Relaxed structures from a DFT study of a free-standing (111) film of 5 cation layers cut from monoclinic (P21/c) HfO2; with 1 × (3 O replaced by 2 N) on each face per 49 Å² cell

They can include metastable forms, forms that only their symmetry keeps from distorting, and reference structures, such as a clean host or a free molecule. Many lattices were held, and may come from another functional. Learned potentials proposed many of the starting structures, and made any amorphous part.

A film (20 Hf, 4 N and 34 O atoms), relaxed in r2SCAN+rVV10:
58
Lattice="7.2621 0 0 -3.1046 6.6914 0 0 0 27.1" pbc="T T F"
O 1.726 5.301 7.011
O -0.221 0.858 7.154
O 3.512 2.052 7.25
Hf 5.088 0.567 7.846
Hf 1.589 1.223 7.932
Hf 3.184 4.054 8.057
O 5.278 4.226 8.209
Hf -0.015 4.656 8.163
N 1.327 3.135 8.51
N 0.011 6.588 8.741
O 2.938 5.838 9.144
O 5.541 1.651 9.529
O 1.04 0.942 9.894
O 3.358 3.323 10.011
O -0.145 4.363 10.248
Hf 5.275 3.37 10.606
Hf 1.408 2.906 10.681
Hf 6.48 0.207 10.809
Hf -0.484 6.455 10.851
O -2.37 5.444 11.228
O 1.472 6.574 11.449
O -0.459 2.202 11.674
O 2.381 1.5 11.925
O 1.892 3.982 12.351
O 4.669 3.223 12.604
O -0.416 5.554 12.847
O 3.463 6.636 13.017
Hf 1.545 5.695 13.388
Hf -2.307 5.186 13.465
Hf 2.815 2.531 13.636
Hf 6.224 2.021 13.713
O 4.307 1.08 14.084
O 0.923 2.163 14.254
O 3.1 4.494 14.497
O -1.385 3.734 14.75
O -1.874 6.217 15.175
O 0.966 5.515 15.427
O 6.297 1.142 15.652
O 2.877 2.273 15.872
Hf 0.992 1.261 16.249
Hf 4.394 0.818 16.291
Hf -0.9 4.811 16.419
Hf 2.495 4.346 16.495
O 0.652 3.354 16.851
O 4.412 4.394 17.09
O 2.572 0.083 17.206
O 2.228 6.065 17.572
O 4.832 1.878 17.956
N 0.496 1.128 18.36
N -0.819 4.582 18.59
Hf 0.523 3.06 18.937
O 2.492 3.491 18.889
Hf 4.586 3.663 19.044
Hf -1.081 6.494 19.168
Hf 5.785 0.458 19.254
O 3.833 0.168 19.947
O 4.257 5.664 19.85
O 6.044 2.416 20.089
